Relaxed surfaces of MoO3 (I-42d)

Miller indices refer to the conventional cell with roughly a = 7.2 Å, c = 10.8 Å. A slab's termination, or an adsorbate's site, needn't be the most stable one. Unless it was free, the lattice is the bulk crystal's, which may come from another functional.

A (101) slab (16 Mo and 48 O atoms), relaxed in r2SCAN+U with the first 32 atoms held:
64
Lattice="7.3351 0 0 -0.3891 12.472 0 0 0 26.5742" pbc="T T F"
O 0.238 2.474 9.667
O 3.711 8.71 9.667
Mo 5.875 2.856 9.822
O 6.187 4.724 9.838
O 1.539 4.86 9.812
Mo 2.013 9.092 9.822
O 2.325 10.96 9.838
O 5.012 11.096 9.812
Mo 2.207 3.276 10.127
Mo 5.68 9.513 10.127
O 5.204 1.187 10.416
O 3.905 3.542 10.442
Mo -0.082 6.173 10.432
O 1.342 7.423 10.416
O 0.043 9.778 10.442
Mo 3.392 12.409 10.432
O 2.562 1.18 10.587
O 6.035 7.416 10.587
O 1.537 3.229 11.899
O 5.01 9.465 11.899
O 6.229 3.069 11.958
O 0.107 5.504 12.036
O 2.367 9.305 11.958
O 3.58 11.74 12.036
Mo 0.113 3.602 13.091
Mo 3.586 9.838 13.091
O 1.733 4.598 14.147
O 5.206 10.835 14.147
O 0.302 2.285 14.225
O 3.775 8.521 14.225
O 6.382 4.616 14.284
O 2.52 10.852 14.284
O 3.275 1.357 5.818
O 7.064 7.89 5.773
O 1.246 0.246 7.297
Mo 2.705 1.11 7.387
Mo -0.12 8.039 7.433
O 1.437 8.898 8.055
O 5.296 2.726 8.24
O -0.059 6.481 8.198
O 5.869 8.962 8.233
O 3.871 0.134 8.408
O 2.434 2.737 8.357
O 4.089 4.285 15.685
Mo 2.386 4.708 15.75
O 0.159 10.794 15.704
Mo 5.727 10.973 15.772
O 1.838 0.669 15.963
Mo 6.144 4.961 16.019
O 6.537 0.433 16.153
O 2.722 6.494 16.207
Mo 2.133 11.432 16.214
O 0.431 5.478 16.378
O 5.3 6.485 16.366
O 2.579 9.29 16.431
O 3.94 11.655 16.403
O 5.272 9.359 16.461
Mo 0.352 1.751 16.634
O 1.728 3.276 16.622
Mo 3.762 8.031 16.642
O 6.391 3.24 16.725
O 1.686 11.24 17.825
O 0.51 1.443 18.256
O 3.853 7.874 18.301

A (101) slab (16 Mo and 48 O atoms), relaxed in r2SCAN+U with the first 11 atoms held:
64
Lattice="7.3351 0 0 -0.3891 12.472 0 0 0 26.5742" pbc="T T F"
O 3.275 1.357 5.818
O 7.064 7.89 5.773
O 1.246 0.246 7.297
Mo 2.705 1.11 7.387
Mo -0.12 8.039 7.433
O 1.437 8.898 8.055
O 5.296 2.726 8.24
O -0.059 6.481 8.198
O 5.869 8.962 8.233
O 3.871 0.134 8.408
O 2.434 2.737 8.357
O 3.712 8.706 9.684
O 0.242 2.496 9.78
Mo 5.858 2.912 9.808
O 6.18 4.762 9.847
O 2.255 10.915 9.833
O 5.042 11.107 9.83
O 1.54 4.84 9.866
Mo 2.045 9.165 9.853
Mo 2.199 3.251 10.099
Mo 5.618 9.514 10.229
O 1.316 7.407 10.278
Mo 3.878 0.028 10.374
Mo -0.076 6.204 10.393
O 0.023 9.698 10.385
O 3.9 3.518 10.458
O 6.003 7.395 10.533
O 2.567 1.188 10.575
O 5.233 1.227 10.55
O 2.294 9.253 11.9
O 4.986 9.45 11.89
O 3.55 11.671 11.931
O 1.568 3.213 11.995
O 0.178 5.574 12.034
O 6.206 3.181 12.071
Mo 0.185 3.746 13.02
Mo 3.358 9.939 13.17
O 5.108 11.015 14.04
O 1.741 4.894 14.189
O 6.206 5.036 14.161
O 2.328 10.926 14.191
O 3.715 8.646 14.278
O 0.212 2.674 14.393
O 0.026 11.022 15.737
Mo 5.574 11.239 15.686
Mo 2.237 4.966 15.841
O 3.975 4.599 15.856
Mo 5.967 5.295 15.863
O 1.647 0.864 15.981
O 6.343 0.678 16.055
O 5.174 6.873 16.16
O 2.564 6.76 16.338
Mo 1.922 11.665 16.315
O 3.734 11.893 16.257
O 0.272 5.694 16.36
O 5.114 9.684 16.447
O 2.437 9.556 16.466
Mo 0.109 2.051 16.592
O 1.593 3.503 16.649
O 6.244 3.5 16.599
Mo 3.638 8.279 16.648
O 1.613 11.579 17.952
O 0.239 1.724 18.217
O 3.839 8.162 18.3

A (101) slab with H added as an adsorbate (1 H, 16 Mo and 48 O atoms), relaxed in r2SCAN+U with the first 11 atoms held:
65
Lattice="7.3351 0 0 -0.3891 12.472 0 0 0 26.5742" pbc="T T F"
O 3.275 1.357 5.818
O 7.064 7.89 5.773
O 1.246 0.246 7.297
Mo 2.705 1.11 7.387
Mo -0.12 8.039 7.433
O 1.437 8.898 8.055
O 5.296 2.726 8.24
O -0.059 6.481 8.198
O 5.869 8.962 8.233
O 3.871 0.134 8.408
O 2.434 2.737 8.357
O 3.714 8.675 9.714
O 0.246 2.509 9.797
Mo 5.845 2.896 9.815
Mo 2.043 9.138 9.841
O 2.262 10.896 9.848
O 5.029 11.075 9.847
O 6.181 4.765 9.87
O 1.541 4.86 9.865
Mo 2.192 3.262 10.099
Mo 5.63 9.486 10.214
O 1.314 7.422 10.289
Mo 3.858 0.019 10.373
Mo -0.081 6.183 10.414
O 0.022 9.7 10.391
O 5.23 1.211 10.535
O 3.902 3.511 10.452
O 6.006 7.405 10.539
O 2.551 1.181 10.567
O 2.311 9.254 11.944
O 4.976 9.449 11.919
O 3.536 11.674 11.945
O 1.593 3.23 11.995
O 6.231 3.17 12.093
O 0.194 5.58 12.059
Mo 0.21 3.742 13.038
Mo 3.459 9.919 13.116
O 5.125 11.048 14.021
O 1.809 4.903 14.223
O 6.247 5.001 14.2
O 2.4 10.995 14.245
O 3.736 8.68 14.294
O 0.279 2.654 14.399
O 0.115 10.899 15.547
Mo 5.718 11.24 15.637
O 1.751 0.778 15.945
Mo 2.27 4.993 15.88
Mo 5.994 5.28 15.899
O 4.027 4.611 15.964
Mo 2.07 11.623 16.041
O 6.47 0.603 16.052
O 5.25 6.896 16.142
O 2.64 6.791 16.325
O 3.794 11.934 16.255
O 0.312 5.662 16.423
O 2.508 9.57 16.48
O 5.184 9.719 16.475
Mo 0.194 2.071 16.606
O 1.643 3.459 16.631
O 6.272 3.455 16.609
Mo 3.747 8.299 16.662
O 1.499 11.471 17.837
O 0.321 1.712 18.223
H 1.604 10.599 18.238
O 3.919 8.148 18.318

A (101) slab with H added as an adsorbate (1 H, 16 Mo and 48 O atoms, net moment 1 μB), relaxed in r2SCAN+U with the first 11 atoms held:
65
Lattice="7.3351 0 0 -0.3891 12.472 0 0 0 26.5742" pbc="T T F"
O 3.275 1.357 5.818
O 7.064 7.89 5.773
O 1.246 0.246 7.297
Mo 2.705 1.11 7.387
Mo -0.12 8.039 7.433
O 1.437 8.898 8.055
O 5.296 2.726 8.24
O -0.059 6.481 8.198
O 5.869 8.962 8.233
O 3.871 0.134 8.408
O 2.434 2.737 8.357
O 3.721 8.699 9.689
O 0.24 2.498 9.78
Mo 5.855 2.909 9.81
O 6.177 4.764 9.848
Mo 2.051 9.151 9.849
O 2.263 10.904 9.836
O 5.048 11.103 9.827
O 1.539 4.842 9.865
Mo 2.196 3.251 10.103
Mo 5.628 9.514 10.23
O 1.32 7.408 10.279
Mo 3.874 0.026 10.369
Mo -0.078 6.198 10.397
O 0.032 9.699 10.385
O 5.232 1.224 10.546
O 3.898 3.515 10.457
O 6.009 7.4 10.536
O 2.563 1.185 10.573
O 2.32 9.238 11.911
O 5.002 9.46 11.899
O 3.555 11.669 11.921
O 1.565 3.216 11.995
O 0.173 5.573 12.03
O 6.204 3.178 12.073
Mo 0.179 3.736 13.035
Mo 3.387 9.944 13.16
O 5.074 11.086 14.027
O 1.729 4.905 14.18
O 6.236 5.017 14.172
O 2.333 10.945 14.17
O 3.76 8.685 14.298
O 0.207 2.652 14.396
O 0.065 10.98 15.562
Mo 5.659 11.277 15.645
O 3.955 4.68 15.838
Mo 2.217 5.013 15.834
Mo 6.007 5.269 15.883
O 6.32 0.633 16.131
O 1.581 0.876 16.092
O 5.192 6.912 16.205
Mo 2.005 11.485 16.215
O 3.678 11.937 16.229
O 0.305 5.776 16.337
O 2.593 6.821 16.358
O 2.49 9.559 16.536
O 5.14 9.796 16.512
Mo 0.232 1.981 16.605
O 6.254 3.573 16.563
O 1.593 3.55 16.652
Mo 3.747 8.241 16.682
O 1.372 11.546 18
O 0.203 1.808 18.259
O 3.935 8.131 18.336
H 1.523 10.731 18.496

A (101) slab with H added as an adsorbate (1 H, 16 Mo and 48 O atoms), relaxed in r2SCAN+U with the first 21 atoms held:
65
Lattice="7.3351 0 0 -0.3891 12.472 0 0 0 26.5742" pbc="T T F"
O 0.51 1.443 5.818
O 3.853 7.874 5.773
O 1.686 11.24 6.249
O 6.391 3.24 7.349
Mo 0.352 1.751 7.44
Mo 3.762 8.031 7.432
O 1.728 3.276 7.452
O 2.579 9.29 7.643
O 5.272 9.359 7.613
O 0.431 5.478 7.696
O 5.3 6.485 7.708
O 3.94 11.655 7.671
O 6.537 0.433 7.921
O 2.722 6.494 7.867
Mo 2.133 11.432 7.86
O 1.838 0.669 8.111
Mo 6.144 4.961 8.056
Mo 2.386 4.708 8.324
Mo 5.727 10.973 8.302
O 4.089 4.285 8.389
O 0.159 10.794 8.37
O 0.275 2.378 9.676
O 6.342 4.708 9.804
O 3.852 8.429 9.794
O 2.491 10.763 9.804
O 1.807 4.61 9.949
O 5.222 10.817 9.945
Mo 3.512 9.745 10.867
Mo 0.145 3.481 11.021
O 6.217 2.846 11.979
O 0.148 5.273 12.038
O 1.572 2.981 12.14
O 2.366 9.108 12.074
O 5.054 9.327 12.126
O 3.619 11.57 12.082
O 6.02 7.209 13.501
O 2.511 0.926 13.606
O 0.07 9.53 13.639
O 5.167 0.988 13.748
Mo -0.159 5.911 13.683
O 1.313 7.155 13.684
Mo 3.359 12.143 13.715
O 3.847 3.24 13.806
Mo 5.67 9.323 13.817
Mo 2.113 3.012 13.956
Mo 2.074 8.796 14.056
O 6.097 4.486 14.162
O 1.496 4.61 14.24
O 3.761 8.463 14.261
O 2.329 10.735 14.263
O 5.051 10.896 14.26
O 0.235 2.248 14.355
Mo 5.81 2.594 14.397
O -0.109 6.21 15.798
O 5.9 8.763 15.762
O 3.843 0.028 15.874
O 2.346 2.509 15.861
O 1.455 8.675 15.911
O 5.395 2.498 16.021
H 0.249 12.139 16.151
Mo -0.068 7.838 16.507
Mo 2.672 0.974 16.78
O 1.086 0.008 16.939
O -0.161 7.78 18.183
O 3.228 1.279 18.328

A (101) slab with H added as an adsorbate (1 H, 16 Mo and 48 O atoms, net moment 1 μB), relaxed in r2SCAN+U with the first 21 atoms held:
65
Lattice="7.3351 0 0 -0.3891 12.472 0 0 0 26.5742" pbc="T T F"
O 0.51 1.443 5.818
O 3.853 7.874 5.773
O 1.686 11.24 6.249
O 6.391 3.24 7.349
Mo 0.352 1.751 7.44
Mo 3.762 8.031 7.432
O 1.728 3.276 7.452
O 2.579 9.29 7.643
O 5.272 9.359 7.613
O 0.431 5.478 7.696
O 5.3 6.485 7.708
O 3.94 11.655 7.671
O 6.537 0.433 7.921
O 2.722 6.494 7.867
Mo 2.133 11.432 7.86
O 1.838 0.669 8.111
Mo 6.144 4.961 8.056
Mo 2.386 4.708 8.324
Mo 5.727 10.973 8.302
O 4.089 4.285 8.389
O 0.159 10.794 8.37
O 0.272 2.373 9.68
O 6.342 4.709 9.803
O 3.851 8.431 9.797
O 2.493 10.765 9.802
O 1.803 4.612 9.948
O 5.223 10.82 9.943
Mo 3.505 9.741 10.872
Mo 0.144 3.481 11.02
O 6.21 2.858 11.978
O 0.125 5.283 12.036
O 1.565 2.992 12.138
O 2.359 9.099 12.059
O 5.05 9.338 12.126
O 3.6 11.567 12.087
O 5.995 7.22 13.489
O 2.512 0.945 13.602
O 0.075 9.547 13.644
O 5.169 0.998 13.748
Mo -0.17 5.931 13.672
O 1.276 7.144 13.696
Mo 3.352 12.153 13.715
O 3.847 3.257 13.807
Mo 5.672 9.338 13.817
Mo 2.112 3.025 13.963
Mo 2.067 8.811 14.079
O 6.097 4.502 14.163
O 1.489 4.619 14.233
O 0.23 2.264 14.349
O 3.753 8.5 14.279
O 2.327 10.783 14.314
O 5.053 10.912 14.251
Mo 5.805 2.602 14.395
O -0.143 6.206 15.799
O 5.889 8.77 15.752
O 3.874 0.062 15.882
O 2.335 2.521 15.859
O 1.432 8.66 15.947
O 5.4 2.515 16.019
H 0.355 12.021 16.043
Mo -0.094 7.829 16.514
Mo 2.661 0.969 16.765
O 0.705 12.434 16.845
O -0.206 7.764 18.189
O 3.164 1.263 18.334

A (101) slab with H added as an adsorbate (1 H, 16 Mo and 48 O atoms, net moment 1 μB), relaxed in r2SCAN+U with the first 11 atoms held:
65
Lattice="7.3351 0 0 -0.3891 12.472 0 0 0 26.5742" pbc="T T F"
O 3.275 1.357 5.818
O 7.064 7.89 5.773
O 1.246 0.246 7.297
Mo 2.705 1.11 7.387
Mo -0.12 8.039 7.433
O 1.437 8.898 8.055
O 5.296 2.726 8.24
O -0.059 6.481 8.198
O 5.869 8.962 8.233
O 3.871 0.134 8.408
O 2.434 2.737 8.357
O 3.707 8.706 9.689
O 0.247 2.495 9.777
Mo 5.862 2.912 9.807
O 6.181 4.762 9.84
O 2.252 10.914 9.835
O 5.038 11.104 9.831
O 1.541 4.84 9.871
Mo 2.039 9.165 9.853
Mo 2.202 3.251 10.099
Mo 5.614 9.512 10.24
O 1.312 7.409 10.285
Mo 3.881 0.028 10.369
Mo -0.08 6.204 10.391
O 0.021 9.695 10.389
O 5.236 1.224 10.545
O 3.902 3.517 10.456
O 5.998 7.394 10.532
O 2.569 1.188 10.571
O 2.293 9.26 11.91
O 4.986 9.452 11.898
O 3.551 11.674 11.93
O 1.577 3.208 12
O 0.164 5.572 12.032
O 6.213 3.174 12.053
Mo 0.186 3.742 13.014
Mo 3.335 9.976 13.178
O 5.073 11.058 14.036
O 6.139 4.998 14.132
O 1.672 4.93 14.192
O 2.283 10.965 14.164
O 3.701 8.704 14.322
O 0.191 2.682 14.393
O -0.001 11.058 15.742
Mo 5.54 11.3 15.682
Mo 2.172 5.009 15.849
Mo 5.883 5.254 15.826
O 3.9 4.584 15.867
O 1.592 0.921 15.988
O 6.291 0.709 16.066
O 5.118 6.871 16.099
O 3.663 11.93 16.237
O 2.44 6.771 16.328
Mo 1.871 11.722 16.33
O 0.161 5.684 16.359
H 1.336 9.079 16.358
O 2.18 9.543 16.438
O 5.069 9.786 16.484
Mo 0.077 2.085 16.614
O 6.162 3.491 16.588
Mo 3.732 8.225 16.636
O 1.505 3.55 16.688
O 1.594 11.662 17.974
O 0.18 1.744 18.239
O 3.865 8.165 18.285

A (101) slab with H added as an adsorbate (1 H, 16 Mo and 48 O atoms, net moment 1 μB), relaxed in r2SCAN+U with the first 11 atoms held:
65
Lattice="7.3351 0 0 -0.3891 12.472 0 0 0 26.5742" pbc="T T F"
O 3.275 1.357 5.818
O 7.064 7.89 5.773
O 1.246 0.246 7.297
Mo 2.705 1.11 7.387
Mo -0.12 8.039 7.433
O 1.437 8.898 8.055
O 5.296 2.726 8.24
O -0.059 6.481 8.198
O 5.869 8.962 8.233
O 3.871 0.134 8.408
O 2.434 2.737 8.357
O 3.712 8.704 9.686
O 0.242 2.504 9.783
Mo 5.853 2.906 9.81
O 6.174 4.762 9.848
O 1.544 4.851 9.848
O 2.256 10.911 9.841
O 5.044 11.106 9.829
Mo 2.044 9.157 9.851
Mo 2.197 3.263 10.101
Mo 5.623 9.514 10.222
O 1.315 7.416 10.274
Mo 3.871 0.026 10.378
Mo -0.082 6.201 10.381
O 0.024 9.704 10.384
O 3.903 3.518 10.455
O 6.002 7.4 10.526
O 2.567 1.188 10.582
O 5.232 1.225 10.551
O 2.294 9.245 11.912
O 4.987 9.449 11.887
O 3.557 11.669 11.936
O 1.574 3.242 11.983
O 0.179 5.577 12.012
O 6.227 3.17 12.095
Mo 0.196 3.763 13.041
Mo 3.385 9.911 13.162
O 5.169 10.964 14.035
O 1.758 4.958 14.123
O 6.293 5.035 14.161
O 3.753 8.618 14.249
O 2.387 10.918 14.227
O 0.29 2.689 14.422
O 4.036 4.667 15.658
O 0.071 11.081 15.737
Mo 5.623 11.188 15.678
Mo 2.328 5.05 15.754
Mo 6.091 5.296 15.889
O 1.799 0.849 15.958
O 6.285 0.76 16.031
H 5.399 1.132 16.156
O 0.384 5.806 16.282
O 5.238 6.847 16.307
Mo 2.006 11.644 16.288
O 3.854 11.872 16.276
O 2.657 6.783 16.37
O 5.228 9.629 16.444
O 2.566 9.546 16.483
Mo 0.39 2.167 16.626
O 6.288 3.611 16.646
O 1.753 3.616 16.684
Mo 3.752 8.258 16.733
O 1.667 11.549 17.919
O 0.393 1.715 18.219
O 3.891 8.184 18.392

A (101) slab with H added as an adsorbate (1 H, 16 Mo and 48 O atoms, net moment 1 μB), relaxed in r2SCAN+U with the first 11 atoms held:
65
Lattice="7.3351 0 0 -0.3891 12.472 0 0 0 26.5742" pbc="T T F"
O 3.275 1.357 5.818
O 7.064 7.89 5.773
O 1.246 0.246 7.297
Mo 2.705 1.11 7.387
Mo -0.12 8.039 7.433
O 1.437 8.898 8.055
O 5.296 2.726 8.24
O -0.059 6.481 8.198
O 5.869 8.962 8.233
O 3.871 0.134 8.408
O 2.434 2.737 8.357
O 3.708 8.712 9.678
O 0.243 2.494 9.786
Mo 5.856 2.904 9.81
O 2.247 10.921 9.83
O 5.038 11.112 9.836
O 1.538 4.838 9.867
O 6.18 4.758 9.85
Mo 2.042 9.169 9.86
Mo 2.201 3.25 10.095
Mo 5.613 9.516 10.226
O 1.31 7.407 10.272
Mo 3.869 0.025 10.381
Mo -0.082 6.206 10.381
O 0.016 9.7 10.385
O 3.901 3.52 10.456
O 5.996 7.394 10.523
O 2.562 1.195 10.58
O 5.227 1.23 10.557
O 2.286 9.253 11.892
O 4.976 9.44 11.886
O 3.535 11.671 11.932
O 1.577 3.226 12.003
O 0.174 5.582 12.03
O 6.212 3.185 12.077
Mo 0.193 3.775 13.007
Mo 3.36 9.903 13.185
O 5.106 10.946 14.048
O 1.731 4.956 14.174
O 6.193 5.059 14.15
O 2.352 10.894 14.224
O 3.677 8.588 14.264
O 0.228 2.733 14.41
Mo 5.478 11.207 15.717
O 3.972 4.581 15.783
Mo 2.246 4.982 15.823
H 2.553 1.498 15.939
Mo 5.977 5.282 15.857
O -0.017 11.037 15.89
O 6.4 0.737 15.961
O 1.771 0.934 15.962
O 5.167 6.84 16.224
O 0.274 5.704 16.34
O 3.856 11.842 16.31
O 2.589 6.723 16.419
O 5.152 9.545 16.409
Mo 1.856 11.419 16.42
O 2.468 9.5 16.538
Mo 0.072 2.081 16.571
O 1.602 3.511 16.635
O 6.204 3.528 16.634
Mo 3.715 8.23 16.73
O 1.673 11.578 18.057
O 0.211 1.707 18.19
O 3.885 8.128 18.383

A (101) slab with H added as an adsorbate (1 H, 16 Mo and 48 O atoms, net moment 1 μB), relaxed in r2SCAN+U with the first 21 atoms held:
65
Lattice="7.3351 0 0 -0.3891 12.472 0 0 0 26.5742" pbc="T T F"
O 0.51 1.443 5.818
O 3.853 7.874 5.773
O 1.686 11.24 6.249
O 6.391 3.24 7.349
Mo 0.352 1.751 7.44
Mo 3.762 8.031 7.432
O 1.728 3.276 7.452
O 2.579 9.29 7.643
O 5.272 9.359 7.613
O 0.431 5.478 7.696
O 5.3 6.485 7.708
O 3.94 11.655 7.671
O 6.537 0.433 7.921
O 2.722 6.494 7.867
Mo 2.133 11.432 7.86
O 1.838 0.669 8.111
Mo 6.144 4.961 8.056
Mo 2.386 4.708 8.324
Mo 5.727 10.973 8.302
O 4.089 4.285 8.389
O 0.159 10.794 8.37
O 0.268 2.365 9.677
O 6.338 4.719 9.797
O 3.864 8.425 9.807
O 2.51 10.748 9.813
O 1.788 4.636 9.943
O 5.229 10.817 9.948
Mo 3.54 9.74 10.88
Mo 0.171 3.487 11.008
O 6.23 2.911 12.026
O 0.08 5.353 12.038
O 1.564 3.068 12.075
O 2.422 9.095 12.109
O 5.119 9.276 12.117
O 3.617 11.51 12.108
O 2.587 0.936 13.581
O 5.26 0.931 13.646
O 6.175 7.218 13.631
O 0.149 9.528 13.65
O 3.925 3.221 13.699
Mo -0.085 5.79 13.728
O 1.449 7.186 13.733
Mo 3.402 12.133 13.736
Mo 5.752 9.284 13.8
Mo 2.211 2.993 13.944
Mo 2.136 8.777 14.12
O 6.105 4.492 14.225
O 5.084 10.847 14.234
O 0.274 2.254 14.332
Mo 5.865 2.53 14.291
O 1.436 4.654 14.263
O 3.831 8.436 14.281
O 2.372 10.691 14.263
O 3.882 0.063 15.803
O 5.965 8.816 15.812
O 5.372 2.407 15.916
O 2.491 2.595 15.906
O -0.014 6.28 15.909
O 1.565 8.692 15.927
Mo -0.02 7.906 16.565
Mo 3.157 1.254 16.909
O 1.85 0.515 17.658
H 5.061 2.204 18.093
O -0.14 7.87 18.242
O 4.224 1.787 18.346

A (101) slab with H added as an adsorbate (1 H, 16 Mo and 48 O atoms, net moment 1 μB), relaxed in r2SCAN+U with the first 21 atoms held:
65
Lattice="7.3351 0 0 -0.3891 12.472 0 0 0 26.5742" pbc="T T F"
O 0.51 1.443 5.818
O 3.853 7.874 5.773
O 1.686 11.24 6.249
O 6.391 3.24 7.349
Mo 0.352 1.751 7.44
Mo 3.762 8.031 7.432
O 1.728 3.276 7.452
O 2.579 9.29 7.643
O 5.272 9.359 7.613
O 0.431 5.478 7.696
O 5.3 6.485 7.708
O 3.94 11.655 7.671
O 6.537 0.433 7.921
O 2.722 6.494 7.867
Mo 2.133 11.432 7.86
O 1.838 0.669 8.111
Mo 6.144 4.961 8.056
Mo 2.386 4.708 8.324
Mo 5.727 10.973 8.302
O 4.089 4.285 8.389
O 0.159 10.794 8.37
O 0.275 2.367 9.689
O 6.355 4.718 9.801
O 3.842 8.44 9.794
O 2.468 10.757 9.805
O 5.22 10.811 9.938
O 1.801 4.618 9.953
Mo 3.468 9.732 10.884
Mo 0.194 3.495 11.009
O 6.243 2.941 12.003
O 0.17 5.329 12.041
O 1.588 2.991 12.117
O 2.319 9.043 12.06
O 5.02 9.274 12.119
O 3.635 11.477 12.075
O 5.996 7.177 13.524
O 2.541 0.985 13.632
O 5.227 1.042 13.566
O 0.009 9.481 13.634
O 3.896 3.317 13.72
Mo -0.131 5.921 13.677
Mo 3.425 12.183 13.685
O 1.304 7.183 13.768
Mo 5.616 9.289 13.809
Mo 2.192 3.001 13.955
Mo 2.041 8.886 14.099
O 6.169 4.51 14.219
O 1.522 4.591 14.216
O 2.229 10.676 14.168
O 0.254 2.259 14.346
Mo 5.851 2.588 14.289
O 3.716 8.437 14.265
O 5.009 10.87 14.25
O 3.865 0.033 15.804
O 2.453 2.547 15.85
O -0.061 6.252 15.843
O 5.851 8.744 15.789
O 5.299 2.427 15.902
O 1.443 8.731 15.921
Mo -0.094 7.876 16.528
Mo 3.193 1.241 16.895
O 1.913 0.518 17.699
H 5.118 2.164 18.029
O -0.2 7.814 18.205
O 4.275 1.783 18.315

A (101) slab with H added as an adsorbate (1 H, 16 Mo and 48 O atoms, net moment 1 μB), relaxed in r2SCAN+U with the first 21 atoms held:
65
Lattice="7.3351 0 0 -0.3891 12.472 0 0 0 26.5742" pbc="T T F"
O 0.51 1.443 5.818
O 3.853 7.874 5.773
O 1.686 11.24 6.249
O 6.391 3.24 7.349
Mo 0.352 1.751 7.44
Mo 3.762 8.031 7.432
O 1.728 3.276 7.452
O 2.579 9.29 7.643
O 5.272 9.359 7.613
O 0.431 5.478 7.696
O 5.3 6.485 7.708
O 3.94 11.655 7.671
O 6.537 0.433 7.921
O 2.722 6.494 7.867
Mo 2.133 11.432 7.86
O 1.838 0.669 8.111
Mo 6.144 4.961 8.056
Mo 2.386 4.708 8.324
Mo 5.727 10.973 8.302
O 4.089 4.285 8.389
O 0.159 10.794 8.37
O 0.277 2.364 9.694
O 6.356 4.719 9.799
O 3.84 8.422 9.794
O 2.478 10.751 9.803
O 5.214 10.816 9.94
O 1.805 4.624 9.952
Mo 3.487 9.724 10.873
Mo 0.197 3.493 11.017
O 6.238 2.956 11.998
O 0.177 5.347 12.035
O 1.601 2.999 12.121
O 2.359 9.062 12.074
O 5.038 9.317 12.108
O 3.573 11.529 12.088
O 6.045 7.231 13.507
O 0.055 9.518 13.613
O 5.224 1.095 13.658
Mo -0.102 5.946 13.668
Mo 3.507 12.217 13.692
O 2.494 1.008 13.763
O 3.9 3.355 13.798
O 1.341 7.217 13.763
Mo 5.668 9.32 13.794
Mo 2.19 3.019 13.967
Mo 2.092 8.904 14.129
O 1.512 4.623 14.205
O 6.163 4.582 14.235
O 2.247 10.681 14.194
O 5.076 10.922 14.212
O 3.766 8.462 14.278
O 0.25 2.327 14.354
Mo 5.837 2.669 14.393
H 0.279 12.283 15.185
O -0.039 6.296 15.844
O 5.895 8.8 15.767
O 3.459 12.419 15.8
O 2.384 2.565 15.884
O 1.492 8.741 15.938
O 5.399 2.51 16.003
O 0.493 12.381 16.126
Mo 2.462 0.834 16.471
Mo -0.071 7.912 16.533
O 2.611 0.85 18.133
O -0.198 7.848 18.206

A (101) slab with H added as an adsorbate (1 H, 16 Mo and 48 O atoms, net moment 1 μB), relaxed in r2SCAN+U with the first 21 atoms held:
65
Lattice="7.3351 0 0 -0.3891 12.472 0 0 0 26.5742" pbc="T T F"
O 0.51 1.443 5.818
O 3.853 7.874 5.773
O 1.686 11.24 6.249
O 6.391 3.24 7.349
Mo 0.352 1.751 7.44
Mo 3.762 8.031 7.432
O 1.728 3.276 7.452
O 2.579 9.29 7.643
O 5.272 9.359 7.613
O 0.431 5.478 7.696
O 5.3 6.485 7.708
O 3.94 11.655 7.671
O 6.537 0.433 7.921
O 2.722 6.494 7.867
Mo 2.133 11.432 7.86
O 1.838 0.669 8.111
Mo 6.144 4.961 8.056
Mo 2.386 4.708 8.324
Mo 5.727 10.973 8.302
O 4.089 4.285 8.389
O 0.159 10.794 8.37
O 0.264 2.36 9.678
O 6.337 4.718 9.8
O 3.868 8.42 9.803
O 2.51 10.745 9.814
O 1.791 4.634 9.944
O 5.23 10.816 9.948
Mo 3.542 9.736 10.877
Mo 0.156 3.481 11.01
O 6.222 2.901 12.019
O 0.074 5.352 12.041
O 1.56 3.064 12.083
O 2.43 9.092 12.107
O 5.122 9.28 12.116
O 3.631 11.515 12.104
O 2.575 0.93 13.588
O 6.18 7.225 13.63
O 0.153 9.537 13.649
O 5.237 0.947 13.71
Mo -0.068 5.8 13.728
O 1.447 7.197 13.738
Mo 3.428 12.149 13.729
O 3.915 3.217 13.775
Mo 5.758 9.283 13.797
Mo 2.192 2.985 13.938
Mo 2.145 8.792 14.131
O 6.11 4.498 14.236
O 5.097 10.856 14.233
O 1.432 4.658 14.259
O 3.838 8.44 14.286
O 2.383 10.69 14.254
O 0.275 2.245 14.358
Mo 5.857 2.566 14.374
O 3.851 0.023 15.82
O 5.975 8.829 15.812
O 2.437 2.587 15.937
O -0.012 6.286 15.913
O 1.57 8.7 15.933
O 5.436 2.427 15.991
H 0.505 0.034 16.182
Mo -0.016 7.909 16.571
Mo 2.723 1.024 16.77
O 1.103 0.118 16.939
O -0.14 7.876 18.247
O 3.32 1.262 18.314

A (101) slab with H added as an adsorbate (1 H, 16 Mo and 48 O atoms, net moment 1 μB), relaxed in r2SCAN+U with the first 21 atoms held:
65
Lattice="7.3351 0 0 -0.3891 12.472 0 0 0 26.5742" pbc="T T F"
O 0.51 1.443 5.818
O 3.853 7.874 5.773
O 1.686 11.24 6.249
O 6.391 3.24 7.349
Mo 0.352 1.751 7.44
Mo 3.762 8.031 7.432
O 1.728 3.276 7.452
O 2.579 9.29 7.643
O 5.272 9.359 7.613
O 0.431 5.478 7.696
O 5.3 6.485 7.708
O 3.94 11.655 7.671
O 6.537 0.433 7.921
O 2.722 6.494 7.867
Mo 2.133 11.432 7.86
O 1.838 0.669 8.111
Mo 6.144 4.961 8.056
Mo 2.386 4.708 8.324
Mo 5.727 10.973 8.302
O 4.089 4.285 8.389
O 0.159 10.794 8.37
O 0.257 2.366 9.699
O 6.346 4.726 9.806
O 3.863 8.421 9.785
O 2.485 10.739 9.8
O 1.793 4.627 9.946
O 5.224 10.816 9.941
Mo 3.506 9.721 10.872
Mo 0.16 3.501 11.013
O 6.232 2.937 12.019
O 1.595 3.038 12.101
O 0.158 5.339 12.06
O 2.388 9.048 12.072
O 5.074 9.296 12.104
O 3.634 11.501 12.062
O 2.543 0.88 13.535
O 6.042 7.23 13.535
O 0.085 9.547 13.634
O 5.26 0.92 13.67
Mo -0.114 5.934 13.697
O 1.342 7.234 13.75
Mo 3.498 12.237 13.655
Mo 5.699 9.295 13.788
O 3.819 3.175 13.884
Mo 2.001 3.018 13.97
Mo 2.125 8.872 14.131
O 1.555 4.676 14.237
O 2.347 10.662 14.177
O 0.308 2.29 14.296
O 6.168 4.588 14.274
O 3.79 8.425 14.288
O 5.058 10.85 14.257
Mo 5.701 2.692 14.448
H 0.066 12.359 15.441
O 5.934 8.783 15.789
O 3.402 12.407 15.758
O 2.322 2.432 15.893
O 0.004 6.294 15.853
O 1.533 8.744 15.943
O 5.434 2.458 16.069
O 0.465 12.339 16.322
Mo -0.029 7.913 16.547
Mo 2.457 0.779 16.582
O 2.756 0.838 18.226
O -0.155 7.853 18.221
